Relaxed structures: P-6m2 TaN(10-10) on I-42d AgInS2(110)

12 cells of TaN(10-10) on 2 of AgInS2(110), with [0001] along [1-10]; the film is strained by −3.8% and −4.2% in the plane and +1.9% along its normal. The learned potential PET-MAD placed the film on the substrate, for up to three pairs of terminations. DFT then relaxed up to 6 Å on each side of the interface, with the rest of the substrate held and the rest of the film rigid, and the same atoms of each slab alone.

The interface (22 Ag, 22 In, 60 N, 44 S and 60 Ta atoms), relaxed in r2SCAN+rVV10:
208
Lattice="4.9448 6.6801 0 -9.0245 6.6801 0 0 0 48" pbc="T T F"
S -6.695 7.445 6.711
S 0.29 7.445 6.711
S -2.084 4.124 7.225
S -4.124 10.804 7.225
In -8.59 6.461 7.722
In -1.606 6.461 7.722
Ag -6.331 9.622 7.761
Ag 0.654 9.622 7.761
Ag -5.825 6.828 8.987
Ag 1.16 6.828 8.987
In -1.015 3.222 9.243
S -3.261 7.445 9.238
S 3.724 7.445 9.238
In -3.055 9.902 9.243
S 1.252 4.226 9.353
S -0.788 10.906 9.353
In -4.512 3.355 11.322
In 2.472 3.355 11.322
S -2.163 4.103 11.273
Ag -2.015 6.637 11.341
S -6.621 7.553 11.334
S 0.363 7.553 11.334
S -4.202 10.783 11.273
Ag -4.055 13.317 11.341
Ag -1.02 3.34 13.398
S -5.615 4.209 13.355
S 1.37 4.209 13.355
In -5.532 6.68 13.398
In 1.452 6.68 13.398
S -3.193 7.481 13.44
S 3.791 7.481 13.44
Ag -3.06 10.02 13.398
S -6.686 7.481 15.433
S 0.299 7.481 15.433
In 0 0 15.475
Ag -4.512 3.34 15.475
Ag 2.472 3.34 15.475
S -2.123 4.209 15.518
In -2.04 6.68 15.475
S -4.163 10.889 15.518
S -1.103 0.869 17.511
S -3.143 7.549 17.511
In -1.02 3.34 17.553
S 1.319 4.141 17.596
Ag -5.532 6.68 17.553
Ag 1.452 6.68 17.553
In -3.06 10.02 17.553
S -0.721 10.821 17.596
Ag 0 0 19.631
In -4.512 3.34 19.631
In 2.472 3.34 19.631
S -2.173 4.141 19.588
Ag -2.04 6.68 19.631
S -4.213 10.821 19.588
S -6.635 7.549 19.673
S 0.35 7.549 19.673
Ag -1.02 3.34 21.709
S -5.615 4.209 21.666
S 1.37 4.209 21.666
In -5.532 6.68 21.709
In 1.452 6.68 21.709
Ag -3.06 10.02 21.709
S -3.193 7.481 21.751
S 3.791 7.481 21.751
S 0.27 7.439 23.749
S -6.695 7.514 23.734
S -4.249 10.885 23.736
S -2.232 4.156 23.766
In -2.063 6.617 23.762
In -4.074 13.349 23.78
Ag 2.36 3.399 23.883
Ag 0.297 9.974 23.871
In -1.165 3.275 25.813
Ag -5.415 6.822 25.83
S 3.731 7.497 25.768
In -3.176 9.979 25.765
Ag 1.32 6.582 25.905
S -3.03 7.519 25.855
S -0.894 10.955 25.87
S 1.166 4.081 26.006
Ag -1.255 6.764 27.585
S -2.134 4.431 27.746
S -4.506 10.655 27.678
In -4.44 3.616 27.764
Ag 4.787 6.474 27.792
In -6.681 9.514 27.776
S -6.768 7.136 27.939
S 0.838 7.937 27.987
N 1.893 2.644 30.119
N -4.32 3.719 30.111
N 0.19 0.336 30.211
N -1.987 2.01 30.249
N -0.357 4.244 30.289
N 3.521 4.805 30.322
N -6.531 5.317 30.261
N -2.64 5.931 30.277
N 1.283 6.421 30.325
N -4.845 7.593 30.267
N -1.027 8.142 30.289
N -3.226 9.812 30.345
Ta -6.828 7.296 30.734
Ta 0.971 8.399 30.796
Ta -0.075 2.297 30.916
Ta -2.317 3.966 30.853
Ta -4.586 5.653 30.938
Ta -0.687 6.189 30.942
Ta -3.543 11.761 30.943
Ta 1.58 4.534 30.976
Ta 3.222 6.747 30.952
Ta -2.933 7.862 30.962
Ta -5.175 9.54 30.953
Ta -1.296 10.08 30.963
N -3.154 2.856 32.622
N -6.017 8.423 32.648
N -0.89 1.185 32.674
N 0.755 3.401 32.676
N -5.402 4.525 32.674
N -1.505 5.078 32.671
N 2.402 5.64 32.705
N -7.666 6.196 32.651
N -3.764 6.744 32.69
N 0.145 7.306 32.669
N -2.105 8.977 32.705
N -4.366 10.648 32.698
Ta 1.065 1.455 33.533
Ta -1.203 3.131 33.54
Ta -3.451 4.796 33.544
Ta -5.72 6.478 33.538
Ta 2.092 7.594 33.544
Ta -0.149 9.25 33.544
Ta 2.708 3.685 33.564
Ta 0.446 5.359 33.563
Ta 4.358 5.917 33.561
Ta -1.803 7.025 33.563
Ta -4.068 8.698 33.564
Ta -2.413 10.93 33.562
N 0.233 0.348 35.274
N -2.023 2.019 35.274
N 1.882 2.575 35.274
N -4.279 3.689 35.274
N -0.374 4.245 35.274
N 3.53 4.802 35.274
N -6.535 5.359 35.274
N -2.631 5.915 35.274
N 1.274 6.472 35.274
N -4.887 7.585 35.274
N -0.982 8.142 35.274
N -3.238 9.812 35.274
Ta -0.072 2.297 36.154
Ta -2.328 3.967 36.154
Ta 1.576 4.523 36.154
Ta -4.585 5.637 36.154
Ta -0.68 6.194 36.154
Ta 3.224 6.75 36.154
Ta -6.841 7.307 36.154
Ta -2.936 7.864 36.154
Ta 0.968 8.42 36.154
Ta -5.192 9.534 36.154
Ta -1.288 10.09 36.154
Ta -3.544 11.76 36.154
N -0.899 1.185 37.857
N -3.155 2.855 37.857
N 0.749 3.412 37.857
N -5.411 4.525 37.857
N -1.507 5.082 37.857
N 2.398 5.639 37.857
N -7.667 6.195 37.857
N -3.763 6.752 37.857
N 0.141 7.309 37.857
N -6.019 8.422 37.857
N -2.115 8.979 37.857
N -4.371 10.649 37.857
Ta 1.054 1.464 38.734
Ta -1.202 3.134 38.734
Ta 2.702 3.69 38.734
Ta -3.459 4.804 38.734
Ta 0.446 5.36 38.734
Ta 4.35 5.917 38.734
Ta -5.715 6.474 38.734
Ta -1.81 7.03 38.734
Ta 2.094 7.587 38.734
Ta -4.066 8.7 38.734
Ta -0.162 9.257 38.734
Ta -2.418 10.927 38.734
N 0.228 0.351 40.428
N -2.029 2.021 40.428
N 1.876 2.577 40.428
N -4.285 3.691 40.428
N -0.38 4.247 40.428
N 3.524 4.804 40.428
N -6.541 5.361 40.428
N -2.636 5.917 40.428
N 1.268 6.474 40.428
N -4.893 7.587 40.428
N -0.988 8.144 40.428
N -3.244 9.814 40.428
Ta -0.075 2.303 41.327
Ta -2.332 3.972 41.327
Ta 1.573 4.529 41.327
Ta -4.588 5.643 41.327
Ta -0.683 6.199 41.327
Ta 3.221 6.756 41.327
Ta -6.844 7.313 41.327
Ta -2.939 7.869 41.327
Ta 0.965 8.426 41.327
Ta -5.196 9.539 41.327
Ta -1.291 10.096 41.327
Ta -3.547 11.766 41.327

The strained slab of P-6m2 TaN(10-10) alone (60 N and 60 Ta atoms), relaxed in r2SCAN+rVV10:
120
Lattice="4.9448 6.6801 0 -9.0245 6.6801 0 0 0 25.6" pbc="T T F"
N 0.239 0.346 7.249
N -2.017 2.016 7.249
N 1.887 2.573 7.249
N -4.273 3.686 7.249
N -0.369 4.243 7.249
N 3.535 4.799 7.249
N -6.529 5.356 7.249
N -2.625 5.913 7.249
N 1.279 6.469 7.249
N -4.881 7.583 7.249
N -0.977 8.139 7.249
N -3.233 9.809 7.249
Ta -0.065 2.294 7.91
Ta -2.321 3.964 7.91
Ta 1.583 4.521 7.91
Ta -4.577 5.634 7.91
Ta -0.673 6.191 7.91
Ta 3.232 6.748 7.91
Ta -6.833 7.304 7.91
Ta -2.929 7.861 7.91
Ta 0.975 8.418 7.91
Ta -5.185 9.531 7.91
Ta -1.281 10.088 7.91
Ta -3.537 11.758 7.91
N -0.889 1.181 9.666
N -3.145 2.851 9.666
N 0.759 3.408 9.666
N -5.402 4.521 9.666
N -1.497 5.078 9.666
N 2.407 5.634 9.666
N -7.658 6.191 9.666
N -3.753 6.748 9.666
N 0.151 7.304 9.666
N -6.009 8.418 9.666
N -2.105 8.975 9.666
N -4.361 10.644 9.666
Ta 1.063 1.459 10.545
Ta -1.193 3.129 10.545
Ta 2.711 3.686 10.545
Ta -3.449 4.799 10.545
Ta 0.455 5.356 10.545
Ta 4.36 5.913 10.545
Ta -5.705 6.469 10.545
Ta -1.801 7.026 10.545
Ta 2.103 7.583 10.545
Ta -4.057 8.696 10.545
Ta -0.153 9.253 10.545
Ta -2.409 10.923 10.545
N 0.239 0.346 12.267
N -2.017 2.016 12.267
N 1.887 2.573 12.267
N -4.273 3.686 12.267
N -0.369 4.243 12.267
N 3.535 4.8 12.267
N -6.53 5.356 12.267
N -2.625 5.913 12.267
N 1.279 6.47 12.267
N -4.881 7.583 12.267
N -0.977 8.14 12.267
N -3.233 9.81 12.267
Ta -0.067 2.295 13.147
Ta -2.323 3.965 13.147
Ta 1.581 4.521 13.147
Ta -4.579 5.635 13.147
Ta -0.675 6.191 13.147
Ta 3.229 6.748 13.147
Ta -6.835 7.305 13.147
Ta -2.931 7.861 13.147
Ta 0.973 8.418 13.147
Ta -5.187 9.531 13.147
Ta -1.283 10.088 13.147
Ta -3.539 11.758 13.147
N -0.894 1.183 14.85
N -3.15 2.853 14.85
N 0.754 3.41 14.85
N -5.406 4.523 14.85
N -1.502 5.08 14.85
N 2.403 5.636 14.85
N -7.662 6.193 14.85
N -3.758 6.75 14.85
N 0.147 7.306 14.85
N -6.014 8.42 14.85
N -2.11 8.976 14.85
N -4.366 10.646 14.85
Ta 1.059 1.461 15.727
Ta -1.197 3.131 15.727
Ta 2.707 3.688 15.727
Ta -3.453 4.801 15.727
Ta 0.451 5.358 15.727
Ta 4.356 5.915 15.727
Ta -5.709 6.471 15.727
Ta -1.805 7.028 15.727
Ta 2.099 7.585 15.727
Ta -4.061 8.698 15.727
Ta -0.157 9.255 15.727
Ta -2.413 10.925 15.727
N 0.233 0.348 17.421
N -2.023 2.019 17.421
N 1.881 2.575 17.421
N -4.279 3.689 17.421
N -0.375 4.245 17.421
N 3.53 4.802 17.421
N -6.535 5.359 17.421
N -2.631 5.915 17.421
N 1.273 6.472 17.421
N -4.887 7.585 17.421
N -0.983 8.142 17.421
N -3.239 9.812 17.421
Ta -0.07 2.3 18.32
Ta -2.326 3.97 18.32
Ta 1.578 4.527 18.32
Ta -4.582 5.64 18.32
Ta -0.678 6.197 18.32
Ta 3.227 6.754 18.32
Ta -6.838 7.31 18.32
Ta -2.934 7.867 18.32
Ta 0.97 8.424 18.32
Ta -5.19 9.537 18.32
Ta -1.286 10.094 18.32
Ta -3.542 11.764 18.32
